Relaxed point defects in Dy2O3 (C2/m)

Each is one defect in a periodic cell, named by the atoms that it adds and removes. Nearby atoms may have rearranged, and its site needn't be the most stable one. Unless it was free, the lattice is the bulk crystal's, which may come from another functional.

One interstitial O atom (Dy12O19), relaxed in r2SCAN with the lattice free:
31
Lattice="0.0177 -7.0088 0.0901 -7.0039 1.7694 0.0312 -5.427 5.379 -8.5594" pbc="T T T"
O -7.867 0.19 -8.308
O -7.904 3.676 -8.292
O -5.1 1.519 -7.997
Dy -9.947 0.169 -7.308
Dy -9.857 3.656 -7.31
Dy -6.023 3.587 -7.096
Dy -6.368 0.014 -6.716
O -3.982 3.687 -6.163
O -4.123 -0.019 -5.995
O -6.388 -1.831 -5.558
O -6.293 1.93 -5.582
O -8.519 0.111 -5.471
O -8.997 3.563 -5.244
Dy -4.267 1.834 -4.396
Dy -4.411 -1.701 -4.33
Dy -7.987 1.893 -4.172
Dy -8.131 -1.643 -4.106
O -3.401 -3.371 -3.258
O -3.879 0.08 -3.031
O -6.105 -1.738 -2.919
O -6.009 2.022 -2.944
O -8.274 0.211 -2.507
O -8.416 -3.496 -2.338
Dy -6.03 0.177 -1.785
Dy -6.374 -3.396 -1.405
Dy -2.541 -3.465 -1.191
Dy -2.451 0.023 -1.193
O -7.298 -1.327 -0.504
O -4.493 -3.485 -0.209
O -4.531 0.002 -0.193
O -6.978 -5.214 0.09

Zr in place of one Dy atom (Dy29O45Zr, charge -1), loosely relaxed in r2SCAN:
75
Lattice="-5.4484 1.7426 -8.4656 1.5074 -6.9705 -8.4623 -6.9558 -8.7131 -0.0033" pbc="T T T"
Dy -8.43 -10.479 -15.762
Dy -4.696 -6.947 -15.334
O -9.525 -12.21 -14.54
O -4.88 -8.685 -14.01
O -4.881 -5.208 -14.014
O -7.391 -10.461 -13.72
O -7.437 -6.934 -13.715
Dy -9.731 -10.456 -12.801
Dy -2.8 -5.243 -12.789
Dy -6.503 -12.263 -12.596
Dy -6.625 -8.719 -12.582
Dy -6.606 -5.22 -12.57
O -1.934 -6.952 -11.661
O -8.992 -12.22 -11.63
O -8.941 -8.72 -11.639
O -4.532 -5.277 -11.358
O -4.528 -1.74 -11.392
O -4.535 -8.631 -11.339
O -6.791 -3.489 -10.855
O -6.757 -13.932 -10.816
O -6.806 -10.433 -10.827
O -6.85 -6.957 -10.799
Dy -4.664 -3.504 -10.086
Dy -4.696 -10.387 -10.04
Dy -11.665 -8.76 -9.997
Dy -4.8 -6.949 -9.903
Dy -7.876 -12.203 -9.637
Dy -7.863 -8.708 -9.585
Dy -0.918 -6.973 -9.61
Dy -7.858 -5.228 -9.575
O -2.971 -10.458 -8.701
O -9.882 -8.69 -8.7
O -2.97 -6.967 -8.707
O -9.905 -5.265 -8.733
O -2.957 -3.464 -8.716
O -5.41 -12.244 -8.495
O -5.416 -5.098 -8.512
O -5.431 -1.716 -8.461
O -5.47 1.705 -8.459
O -5.429 -8.771 -8.443
O -7.919 -10.475 -8.207
O -0.992 -8.722 -8.188
O -0.986 -5.222 -8.191
O -7.933 -3.465 -8.218
O -7.787 -6.965 -8.036
Dy -3.033 -8.726 -7.301
Dy -9.927 -6.97 -7.283
Dy -3.031 -5.201 -7.319
Dy -2.971 -1.73 -7.269
Dy -6.138 -10.547 -6.959
Dy 0.821 -5.256 -6.954
Dy -6.149 -3.401 -6.963
Zr -6.312 -7.003 -6.465
O -4.074 -10.487 -6.071
O -4.272 -6.977 -6.14
O -4.084 -3.456 -6.081
O -4.108 0.008 -6.069
O -6.406 -5.09 -5.677
O -6.384 -12.258 -5.587
O -6.406 -8.901 -5.63
O -8.892 -6.978 -5.316
O -2.025 -5.264 -5.25
O -1.952 -1.742 -5.247
Dy -4.364 -5.253 -4.354
Dy -4.365 -8.698 -4.319
Dy -4.297 -1.723 -4.312
Dy -8.024 -8.66 -4.102
Dy -1.158 -3.483 -4.147
O -3.543 -3.479 -3.177
O -3.557 -6.963 -3.13
O -6.017 -8.853 -2.871
O -6.025 -5.074 -2.916
O -1.356 -1.768 -2.357
Dy -6.106 -6.951 -1.76
Dy -2.461 -3.477 -1.181

Zr in place of one Dy atom (Dy29O45Zr, atomic moments summing to 0.8 μB), loosely relaxed in r2SCAN:
75
Lattice="-5.4484 1.7426 -8.4656 1.5074 -6.9705 -8.4623 -6.9558 -8.7131 -0.0033" pbc="T T T"
Dy -8.461 -10.455 -15.783
Dy -4.663 -6.974 -15.368
O -9.542 -12.186 -14.554
O -4.868 -8.708 -14.026
O -4.859 -5.229 -14.028
O -7.353 -10.448 -13.764
O -7.408 -6.953 -13.731
Dy -9.762 -10.452 -12.812
Dy -2.798 -5.229 -12.784
Dy -6.597 -12.215 -12.614
Dy -6.585 -8.703 -12.598
Dy -6.576 -5.222 -12.589
O -8.961 -12.184 -11.662
O -1.976 -6.976 -11.663
O -9.013 -8.703 -11.639
O -4.533 -8.686 -11.367
O -4.534 -5.235 -11.35
O -4.533 -1.747 -11.381
O -6.786 -13.927 -10.856
O -6.809 -10.427 -10.866
O -6.811 -3.494 -10.854
O -6.826 -6.964 -10.832
Dy -4.714 -10.448 -10.051
Dy -11.637 -8.702 -10.074
Dy -4.747 -6.967 -9.957
Dy -4.714 -3.479 -10.041
Dy -7.892 -12.194 -9.641
Dy -7.893 -8.708 -9.632
Dy -0.912 -6.967 -9.628
Dy -7.889 -5.216 -9.632
O -2.969 -10.453 -8.733
O -9.905 -8.67 -8.717
O -2.943 -6.966 -8.723
O -9.904 -5.255 -8.725
O -2.965 -3.475 -8.727
O -5.421 -12.216 -8.477
O -5.416 -1.713 -8.465
O -5.442 -8.779 -8.445
O -5.443 -5.148 -8.434
O -7.931 -10.454 -8.231
O -0.964 -8.72 -8.213
O -0.963 -5.214 -8.216
O -7.933 -3.472 -8.226
O -7.827 -6.962 -8.125
Dy -2.99 -8.72 -7.319
Dy -9.924 -6.962 -7.269
Dy -2.988 -5.212 -7.319
Dy -3.011 -1.731 -7.315
Zr -6.064 -6.961 -7.02
Dy -6.216 -10.411 -6.876
Dy 0.775 -5.221 -6.893
Dy -6.215 -3.52 -6.875
O -4.111 -10.442 -6.074
O -4.132 -6.962 -6.136
O -4.114 -3.488 -6.068
O -4.09 -0.003 -6.082
O -6.369 -12.194 -5.57
O -6.387 -8.593 -5.633
O -6.395 -5.341 -5.623
O -1.94 -5.236 -5.279
O -1.889 -1.735 -5.313
O -8.987 -6.962 -5.221
Dy -4.308 -8.704 -4.357
Dy -4.31 -5.225 -4.353
Dy -4.32 -1.729 -4.333
Dy -8.105 -8.689 -4.154
Dy -1.143 -3.475 -4.139
O -3.543 -6.963 -3.191
O -3.519 -3.483 -3.206
O -6.049 -8.706 -2.95
O -6.045 -5.208 -2.941
O -1.336 -1.748 -2.403
Dy -6.198 -6.963 -1.605
Dy -2.446 -3.477 -1.18
O -6.97 -8.708 -0.033

Zr in place of one Dy atom (Dy59O90Zr, charge +1), loosely relaxed in r2SCAN:
150
Lattice="-5.4484 8.7131 -8.4656 -5.4484 -8.7131 -8.4656 -13.9116 0 -0.0066" pbc="T T T"
O -10.903 0 -16.919
O -20.24 -0.001 -16.55
Dy -22.361 -0.001 -15.728
Zr -18.519 0 -15.407
O -16.568 -0.001 -14.599
O -9.548 -1.756 -14.536
O -9.548 1.756 -14.536
O -18.827 -1.585 -14.131
O -18.826 1.585 -14.131
O -11.817 0 -14.012
O -14.363 -1.726 -13.739
O -21.393 -0.001 -13.677
O -14.363 1.725 -13.739
Dy -9.764 -3.484 -12.803
Dy -16.703 -1.745 -12.806
Dy -9.756 0 -12.786
Dy -16.703 1.745 -12.805
Dy -9.764 3.484 -12.803
Dy -13.563 -3.477 -12.595
Dy -20.544 -1.729 -12.59
Dy -13.541 0 -12.58
Dy -20.543 1.729 -12.59
Dy -13.563 3.476 -12.595
O -8.981 -5.224 -11.651
O -15.936 0 -11.67
O -8.982 5.224 -11.651
O -15.941 -3.472 -11.648
O -8.979 -1.753 -11.639
O -8.978 1.753 -11.639
O -15.941 3.472 -11.648
O -18.445 -5.232 -11.371
O -11.496 -3.482 -11.368
O -18.468 -1.75 -11.433
O -11.492 -0.001 -11.351
O -18.468 1.748 -11.433
O -11.496 3.48 -11.368
O -18.445 5.23 -11.371
O -20.723 -3.486 -10.858
O -13.763 -1.744 -10.859
O -13.763 1.743 -10.859
O -20.723 3.486 -10.858
O -13.766 -5.239 -10.842
O -20.722 0 -10.85
O -13.766 5.238 -10.842
Dy -11.665 -5.201 -10.061
Dy -18.625 -3.482 -10.061
Dy -18.624 -0.001 -10.077
Dy -18.625 3.481 -10.061
Dy -11.665 5.2 -10.061
Dy -18.615 -6.974 -10.044
Dy -11.671 -1.736 -10.032
Dy -11.671 1.735 -10.031
Dy -18.615 6.973 -10.044
Dy -14.844 -6.98 -9.624
Dy -7.901 -5.228 -9.626
Dy -14.858 -3.487 -9.623
Dy -7.903 -1.747 -9.609
Dy -14.855 -0.001 -9.622
Dy -7.903 1.746 -9.609
Dy -14.858 3.486 -9.623
Dy -7.901 5.227 -9.625
Dy -14.845 6.979 -9.624
O -16.86 -7.01 -8.713
O -9.946 -5.237 -8.715
O -16.889 -3.488 -8.726
O -9.94 -1.751 -8.701
O -16.893 0 -8.739
O -9.94 1.75 -8.701
O -16.888 3.488 -8.726
O -9.947 5.237 -8.715
O -16.86 7.009 -8.713
O -19.345 -5.231 -8.466
O -12.42 -3.515 -8.451
O -19.362 -1.741 -8.486
O -12.417 0 -8.455
O -19.362 1.74 -8.486
O -12.42 3.515 -8.451
O -19.345 5.231 -8.466
O -12.406 -7.082 -8.397
O -12.406 7.08 -8.397
O -7.925 -6.964 -8.208
O -14.881 -5.239 -8.222
O -7.939 -3.495 -8.2
O -14.886 -1.743 -8.213
O -7.938 -0.001 -8.198
O -14.886 1.742 -8.213
O -7.939 3.494 -8.2
O -14.881 5.238 -8.222
O -7.925 6.964 -8.209
Dy -9.953 -6.966 -7.314
Dy -16.919 -5.233 -7.314
Dy -9.975 -3.492 -7.295
Dy -16.92 -1.742 -7.311
Dy -9.969 0 -7.293
Dy -16.92 1.742 -7.311
Dy -9.975 3.492 -7.295
Dy -16.919 5.232 -7.314
Dy -9.952 6.966 -7.314
Dy -6.19 -6.973 -6.88
Dy -13.184 -5.237 -6.862
Dy -6.191 -3.492 -6.885
Dy -13.163 -1.744 -6.868
Dy -6.191 0 -6.884
Dy -13.164 1.744 -6.867
Dy -6.191 3.492 -6.885
Dy -13.184 5.237 -6.861
Dy -6.19 6.973 -6.88
O -11.094 -5.264 -6.059
O -4.094 -3.495 -6.069
O -11.066 -1.75 -6.06
O -4.096 -0.001 -6.075
O -11.066 1.749 -6.06
O -4.095 3.494 -6.069
O -11.094 5.263 -6.059
O -6.383 -5.23 -5.552
O -13.329 -3.5 -5.552
O -6.375 -1.747 -5.56
O -6.375 1.747 -5.56
O -13.329 3.5 -5.552
O -6.383 5.23 -5.552
O -13.328 0 -5.55
O -15.791 -5.239 -5.308
O -8.905 -3.495 -5.267
O -15.835 -1.744 -5.284
O -8.895 -0.001 -5.262
O -15.835 1.743 -5.284
O -8.904 3.493 -5.267
O -15.794 5.238 -5.307
Dy -11.267 -3.484 -4.328
Dy -4.307 -1.743 -4.342
Dy -11.266 0 -4.327
Dy -4.307 1.743 -4.341
Dy -11.267 3.484 -4.328
Dy -15.062 -3.485 -4.122
Dy -8.11 -1.747 -4.128
Dy -15.06 0 -4.127
Dy -8.11 1.746 -4.127
Dy -15.063 3.484 -4.122
O -10.486 -1.744 -3.167
O -3.557 0 -3.167
O -10.487 1.743 -3.167
O -6.048 -1.762 -2.905
O -12.998 -0.001 -2.904
O -6.048 1.76 -2.905
O -15.267 -1.742 -2.394
O -8.31 -0.001 -2.355
O -15.267 1.742 -2.394
Dy -6.178 -0.001 -1.616
Dy -2.436 -0.001 -1.157
O -4.468 0 -0.253

Zr in place of one Dy atom (Dy29O45Zr, charge +1), relaxed in HSE06:
75
Lattice="-5.4484 1.7426 -8.4656 1.5074 -6.9705 -8.4623 -6.9558 -8.7131 -0.0033" pbc="T T T"
Dy -8.454 -10.463 -15.782
Dy -4.668 -6.975 -15.348
O -9.542 -12.18 -14.552
O -4.87 -8.719 -14.022
O -4.859 -5.226 -14.026
O -7.341 -10.456 -13.761
O -7.411 -6.955 -13.719
Dy -9.758 -10.45 -12.806
Dy -2.793 -5.227 -12.789
Dy -6.633 -12.217 -12.601
Dy -6.599 -8.713 -12.589
Dy -6.581 -5.224 -12.584
O -8.949 -12.184 -11.665
O -8.969 -8.707 -11.651
O -2.011 -6.981 -11.648
O -4.533 -8.716 -11.363
O -4.527 -1.744 -11.37
O -4.528 -5.213 -11.347
O -6.791 -13.94 -10.85
O -6.798 -10.432 -10.838
O -6.8 -6.966 -10.817
O -6.802 -3.504 -10.836
Dy -4.701 -10.486 -10.08
Dy -11.662 -8.698 -10.061
Dy -4.68 -6.969 -10.053
Dy -4.712 -3.455 -10.05
Dy -7.897 -12.195 -9.625
Dy -7.888 -8.705 -9.62
Dy -0.923 -6.972 -9.612
Dy -7.887 -5.236 -9.62
O -2.985 -10.452 -8.718
O -9.909 -8.679 -8.721
O -2.949 -6.971 -8.711
O -9.911 -5.26 -8.727
O -2.979 -3.49 -8.714
O -5.43 -12.178 -8.475
O -5.433 -1.764 -8.454
O -5.448 -8.595 -8.388
O -5.45 -5.347 -8.383
O -7.925 -10.448 -8.222
O -0.96 -8.727 -8.208
O -0.961 -5.217 -8.207
O -7.923 -3.492 -8.224
O -7.831 -6.97 -8.085
Dy -2.986 -8.72 -7.314
Dy -9.945 -6.97 -7.275
Dy -2.987 -5.222 -7.314
Dy -3.009 -1.736 -7.313
Dy -6.204 -10.447 -6.88
Zr -6.106 -6.974 -6.936
Dy 0.784 -5.227 -6.89
Dy -6.216 -3.496 -6.863
O -4.124 -10.439 -6.063
O -4.166 -6.974 -6.133
O -4.132 -3.508 -6.063
O -4.098 -0.012 -6.083
O -6.418 -8.569 -5.675
O -6.419 -5.384 -5.67
O -6.379 -12.191 -5.569
O -1.967 -5.242 -5.256
O -1.909 -1.743 -5.293
O -8.989 -6.973 -5.215
Dy -4.28 -8.716 -4.338
Dy -4.281 -5.231 -4.341
Dy -4.313 -1.747 -4.335
Dy -8.137 -8.703 -4.137
Dy -1.151 -3.481 -4.133
O -3.526 -6.974 -3.193
O -3.533 -3.497 -3.189
O -6.053 -8.722 -2.962
O -6.053 -5.224 -2.959
O -1.346 -1.755 -2.396
Dy -6.207 -6.983 -1.613
Dy -2.454 -3.487 -1.164
O -6.962 -8.711 -0.029

Zr in place of one Dy atom (Dy29O45Zr, atomic moments summing to 0.8 μB), relaxed in HSE06:
75
Lattice="-5.4484 1.7426 -8.4656 1.5074 -6.9705 -8.4623 -6.9558 -8.7131 -0.0033" pbc="T T T"
Dy -8.457 -10.46 -15.778
Dy -4.665 -6.98 -15.356
O -9.542 -12.191 -14.551
O -4.867 -8.718 -14.025
O -4.859 -5.231 -14.027
O -7.357 -10.457 -13.753
O -7.401 -6.96 -13.729
Dy -9.764 -10.459 -12.803
Dy -2.795 -5.238 -12.777
Dy -6.592 -12.214 -12.612
Dy -6.589 -8.714 -12.595
Dy -6.578 -5.229 -12.589
O -1.968 -6.983 -11.67
O -8.98 -12.193 -11.649
O -8.993 -8.711 -11.649
O -4.536 -8.693 -11.356
O -4.536 -1.747 -11.372
O -4.538 -5.244 -11.344
O -6.785 -13.932 -10.851
O -6.808 -10.439 -10.856
O -6.808 -3.5 -10.85
O -6.832 -6.969 -10.823
Dy -11.659 -8.71 -10.056
Dy -4.719 -10.449 -10.044
Dy -4.758 -6.971 -9.959
Dy -4.714 -3.488 -10.039
Dy -7.896 -12.198 -9.636
Dy -7.902 -8.718 -9.631
Dy -0.923 -6.973 -9.626
Dy -7.898 -5.222 -9.629
O -2.969 -10.46 -8.724
O -9.907 -8.677 -8.712
O -2.951 -6.972 -8.717
O -9.906 -5.263 -8.716
O -2.967 -3.483 -8.717
O -5.422 -12.222 -8.474
O -5.426 -1.723 -8.466
O -5.441 -8.785 -8.439
O -5.447 -5.156 -8.438
O -7.931 -10.457 -8.226
O -0.963 -8.724 -8.213
O -0.963 -5.221 -8.214
O -7.933 -3.483 -8.222
O -7.824 -6.97 -8.118
Dy -2.984 -8.729 -7.315
Dy -9.927 -6.971 -7.265
Dy -2.981 -5.216 -7.314
Dy -3.008 -1.739 -7.308
Zr -6.069 -6.971 -6.999
Dy -6.204 -10.421 -6.881
Dy 0.784 -5.227 -6.893
Dy -6.2 -3.523 -6.881
O -4.109 -10.45 -6.072
O -4.143 -6.971 -6.136
O -4.11 -3.492 -6.07
O -4.096 -0.009 -6.084
O -6.37 -12.201 -5.57
O -6.381 -8.622 -5.62
O -6.386 -5.323 -5.616
O -1.948 -5.243 -5.27
O -1.895 -1.741 -5.302
O -8.986 -6.967 -5.213
Dy -4.313 -8.713 -4.345
Dy -4.312 -5.225 -4.346
Dy -4.321 -1.738 -4.324
Dy -8.108 -8.7 -4.148
Dy -1.144 -3.482 -4.139
O -3.545 -6.968 -3.195
O -3.528 -3.488 -3.198
O -6.048 -8.716 -2.933
O -6.045 -5.216 -2.928
O -1.341 -1.757 -2.395
Dy -6.205 -6.969 -1.598
Dy -2.449 -3.486 -1.172
O -0.017 -0.002 -0.022

Zr in place of one Dy atom (Dy29O45Zr, charge -1), relaxed in HSE06:
75
Lattice="-5.4484 1.7426 -8.4656 1.5074 -6.9705 -8.4623 -6.9558 -8.7131 -0.0033" pbc="T T T"
O -3.968 -5.269 -16.915
Dy -8.429 -10.475 -15.761
Dy -4.69 -6.948 -15.334
O -9.525 -12.212 -14.546
O -4.882 -8.69 -14.019
O -4.883 -5.208 -14.021
O -7.397 -10.463 -13.714
O -7.447 -6.932 -13.714
Dy -9.727 -10.46 -12.797
Dy -2.798 -5.242 -12.787
Dy -6.498 -12.26 -12.596
Dy -6.629 -8.718 -12.588
Dy -6.609 -5.22 -12.576
O -1.933 -6.948 -11.663
O -8.996 -12.224 -11.628
O -8.936 -8.723 -11.643
O -4.533 -5.277 -11.357
O -4.529 -1.737 -11.389
O -4.535 -8.634 -11.338
O -6.79 -3.49 -10.855
O -6.749 -13.931 -10.814
O -6.803 -10.43 -10.822
O -6.848 -6.954 -10.791
Dy -4.667 -3.504 -10.091
Dy -4.701 -10.388 -10.044
Dy -11.677 -8.761 -9.993
Dy -4.803 -6.949 -9.901
Dy -7.877 -12.202 -9.639
Dy -7.863 -8.708 -9.581
Dy -0.922 -6.973 -9.61
Dy -7.856 -5.227 -9.572
O -2.972 -10.461 -8.702
O -9.88 -8.691 -8.698
O -2.97 -6.967 -8.703
O -9.9 -5.265 -8.728
O -2.956 -3.461 -8.717
O -5.409 -12.24 -8.486
O -5.423 -8.785 -8.462
O -5.409 -5.088 -8.529
O -5.431 -1.717 -8.46
O -7.917 -10.474 -8.207
O -0.994 -8.724 -8.188
O -0.986 -5.22 -8.195
O -7.931 -3.466 -8.217
O -7.789 -6.963 -8.032
Dy -3.039 -8.728 -7.308
Dy -9.924 -6.971 -7.284
Dy -3.03 -5.199 -7.326
Dy -2.967 -1.732 -7.27
Dy -6.13 -10.542 -6.961
Dy 0.827 -5.255 -6.957
Dy -6.137 -3.406 -6.968
Zr -6.308 -7.003 -6.465
O -4.078 -10.489 -6.072
O -4.286 -6.977 -6.138
O -4.085 -3.454 -6.086
O -4.109 0.01 -6.072
O -6.402 -5.099 -5.68
O -6.385 -12.253 -5.595
O -6.405 -8.888 -5.632
O -8.887 -6.976 -5.316
O -2.035 -5.264 -5.248
O -1.955 -1.741 -5.244
Dy -4.363 -8.699 -4.305
Dy -4.357 -5.253 -4.344
Dy -4.294 -1.719 -4.31
Dy -1.159 -3.484 -4.152
Dy -8.026 -8.661 -4.099
O -3.541 -3.475 -3.179
O -3.566 -6.964 -3.125
O -6.017 -8.85 -2.862
O -6.021 -5.082 -2.91
O -1.358 -1.773 -2.349
Dy -6.108 -6.949 -1.757
Dy -2.465 -3.478 -1.18

One interstitial H atom (Dy30HO45, atomic moments summing to 0.7 μB), loosely relaxed in r2SCAN:
76
Lattice="-5.4484 1.7426 -8.4656 1.5074 -6.9705 -8.4623 -6.9558 -8.7131 -0.0033" pbc="T T T"
Dy -8.475 -10.448 -15.78
Dy -4.637 -6.984 -15.42
O -9.554 -12.216 -14.556
O -4.878 -8.704 -14.039
O -4.875 -5.275 -14.046
O -7.419 -10.436 -13.743
O -7.454 -6.991 -13.721
Dy -9.778 -10.472 -12.824
Dy -2.802 -5.241 -12.812
Dy -6.613 -12.19 -12.604
Dy -6.577 -8.713 -12.613
Dy -6.609 -5.243 -12.611
O -8.984 -12.21 -11.668
O -1.988 -6.992 -11.675
O -9.174 -8.712 -11.567
O -4.526 -8.723 -11.38
O -4.537 -5.259 -11.383
O -4.553 -1.822 -11.382
O -6.822 -13.922 -10.864
O -6.841 -10.422 -10.893
O -6.827 -7.001 -10.882
O -6.82 -3.517 -10.857
Dy -11.577 -8.709 -10.159
Dy -4.73 -6.986 -10.051
Dy -4.769 -10.446 -10.007
Dy -4.728 -3.521 -10.044
Dy -7.917 -12.204 -9.644
Dy -7.932 -8.711 -9.643
Dy -0.933 -6.982 -9.636
Dy -7.923 -5.225 -9.647
O -2.98 -10.456 -8.745
O -9.954 -8.718 -8.706
O -2.978 -6.975 -8.741
O -9.944 -5.221 -8.729
O -2.981 -3.495 -8.725
O -5.475 -12.191 -8.482
O -5.455 -8.704 -8.467
O -5.462 -5.234 -8.478
O -5.459 -1.766 -8.483
O -7.931 -10.456 -8.248
O -0.983 -8.718 -8.207
O -7.942 -6.969 -8.233
O -0.977 -5.238 -8.229
O -7.942 -3.488 -8.215
Dy -3.029 -8.72 -7.319
Dy -9.964 -6.968 -7.316
Dy -2.997 -5.238 -7.308
Dy -2.998 -1.751 -7.313
Dy -6.197 -6.942 -6.911
Dy 0.756 -5.272 -6.9
Dy -6.193 -3.476 -6.901
Dy -6.28 -10.463 -6.825
O -4.148 -10.462 -6.09
O -4.104 -6.947 -6.098
O -4.097 -3.473 -6.075
O -4.081 -0.03 -6.064
O -6.375 -12.273 -5.581
O -6.376 -8.649 -5.581
O -6.386 -5.207 -5.571
O -1.802 -1.748 -5.361
O -8.897 -6.959 -5.291
O -1.924 -5.245 -5.296
Dy -4.327 -8.7 -4.359
H -6.223 -10.455 -4.257
Dy -4.314 -5.22 -4.344
Dy -4.327 -1.747 -4.346
Dy -8.108 -8.701 -4.136
Dy -1.151 -3.503 -4.132
O -3.54 -6.962 -3.199
O -3.468 -3.474 -3.229
O -6.061 -8.629 -2.919
O -6.047 -5.188 -2.91
O -1.317 -1.742 -2.397
Dy -6.24 -6.93 -1.583
Dy -2.437 -3.485 -1.169
O -6.952 -8.714 -0.009

One interstitial H atom (Dy60HO90, charge +1), loosely relaxed in r2SCAN:
151
Lattice="-5.4484 8.7131 -8.4656 -5.4484 -8.7131 -8.4656 -13.9116 0 -0.0066" pbc="T T T"
O -10.886 0.002 -16.881
O -20.318 0.003 -16.701
Dy -22.353 0.003 -15.833
Dy -18.59 0.002 -15.366
O -9.521 -1.72 -14.545
O -16.497 0.003 -14.541
O -9.522 1.725 -14.546
O -18.764 -1.748 -14.042
O -18.764 1.752 -14.043
O -11.825 0.002 -13.863
O -14.394 -1.769 -13.759
O -21.255 0.002 -13.75
O -14.392 1.774 -13.76
Dy -9.739 -3.486 -12.803
Dy -16.752 -1.774 -12.832
Dy -9.461 0.003 -12.837
Dy -16.753 1.779 -12.832
Dy -9.739 3.492 -12.803
Dy -13.554 -3.488 -12.598
Dy -20.463 -1.771 -12.586
Dy -13.844 0.002 -12.621
Dy -20.465 1.775 -12.585
Dy -13.553 3.491 -12.598
H -11.634 0.004 -12.5
O -15.947 -3.488 -11.656
O -8.898 -1.759 -11.669
O -15.959 0.002 -11.68
O -8.891 1.764 -11.673
O -15.948 3.494 -11.656
O -8.977 -5.224 -11.646
O -8.977 5.229 -11.646
O -11.436 0.004 -11.458
O -18.44 -5.236 -11.379
O -11.477 -3.465 -11.374
O -18.447 -1.751 -11.377
O -18.448 1.755 -11.377
O -11.476 3.469 -11.374
O -18.44 5.24 -11.379
O -13.752 -5.213 -10.876
O -20.698 -3.5 -10.861
O -13.774 -1.716 -10.88
O -20.709 0.001 -10.876
O -13.776 1.722 -10.88
O -20.698 3.506 -10.86
O -13.752 5.217 -10.876
Dy -18.624 -6.967 -10.053
Dy -11.654 -5.228 -10.069
Dy -18.622 0.002 -10.053
Dy -11.653 5.232 -10.069
Dy -18.623 6.971 -10.053
Dy -18.611 -3.496 -10.049
Dy -11.699 -1.771 -10.022
Dy -11.703 1.776 -10.019
Dy -18.61 3.5 -10.049
Dy -14.841 -6.965 -9.652
Dy -14.841 6.97 -9.651
Dy -7.89 -5.232 -9.62
Dy -14.864 -3.482 -9.64
Dy -7.874 -1.746 -9.62
Dy -14.855 0.002 -9.6
Dy -7.874 1.75 -9.619
Dy -14.866 3.487 -9.64
Dy -7.89 5.236 -9.619
O -9.928 1.74 -8.751
O -16.873 -6.964 -8.745
O -9.927 -5.219 -8.73
O -16.884 -3.485 -8.717
O -9.928 -1.735 -8.749
O -16.888 0.002 -8.724
O -16.884 3.49 -8.717
O -9.927 5.224 -8.729
O -16.873 6.97 -8.745
O -12.393 -6.962 -8.475
O -12.408 -3.457 -8.495
O -5.452 -1.744 -8.472
O -12.425 0.003 -8.516
O -5.453 1.748 -8.473
O -12.409 3.462 -8.495
O -12.392 6.967 -8.474
O -5.446 -5.246 -8.444
O -5.445 5.251 -8.444
O -7.921 -6.975 -8.186
O -14.88 -5.223 -8.235
O -7.921 -3.484 -8.212
O -14.885 -1.743 -8.215
O -7.92 0.002 -8.217
O -14.885 1.748 -8.216
O -7.921 3.489 -8.212
O -14.88 5.228 -8.235
O -7.921 6.979 -8.185
Dy -9.982 -6.961 -7.33
Dy -16.904 -5.229 -7.311
Dy -9.954 -3.477 -7.313
Dy -16.919 -1.742 -7.305
Dy -9.951 0.003 -7.316
Dy -16.919 1.747 -7.305
Dy -9.954 3.481 -7.312
Dy -16.904 5.235 -7.31
Dy -9.982 6.965 -7.33
Dy -6.18 -6.976 -6.859
Dy -13.156 -5.214 -6.899
Dy -6.191 -3.49 -6.878
Dy -13.161 -1.739 -6.873
Dy -6.192 0.002 -6.88
Dy -13.163 1.743 -6.87
Dy -6.191 3.494 -6.878
Dy -13.155 5.219 -6.9
Dy -6.178 6.981 -6.859
O -11.067 -5.208 -6.089
O -4.093 -3.493 -6.068
O -11.053 -1.734 -6.095
O -4.095 0.003 -6.074
O -11.054 1.739 -6.095
O -4.093 3.497 -6.068
O -11.066 5.211 -6.089
O -6.365 -5.238 -5.553
O -13.324 -3.478 -5.564
O -6.361 -1.744 -5.564
O -13.324 0.002 -5.557
O -6.361 1.749 -5.564
O -13.324 3.484 -5.563
O -6.366 5.243 -5.553
O -15.812 -5.219 -5.295
O -8.874 -3.487 -5.294
O -15.832 -1.737 -5.286
O -8.868 0.002 -5.302
O -15.829 1.742 -5.288
O -8.873 3.491 -5.294
O -15.815 5.224 -5.294
Dy -11.261 -3.475 -4.35
Dy -4.302 -1.739 -4.34
Dy -11.256 0.002 -4.346
Dy -4.302 1.744 -4.339
Dy -11.261 3.48 -4.349
Dy -15.055 -3.476 -4.129
Dy -8.098 -1.739 -4.144
Dy -15.06 0.002 -4.125
Dy -8.097 1.743 -4.144
Dy -15.056 3.481 -4.129
O -10.469 -1.738 -3.205
O -3.531 0.003 -3.182
O -10.468 1.743 -3.205
O -6.038 -1.743 -2.92
O -12.991 0.002 -2.907
O -6.038 1.747 -2.92
O -15.272 -1.734 -2.387
O -8.303 0.002 -2.411
O -15.272 1.739 -2.387
Dy -6.209 0.002 -1.605
Dy -2.452 0.002 -1.154
O -4.483 0.002 -0.265
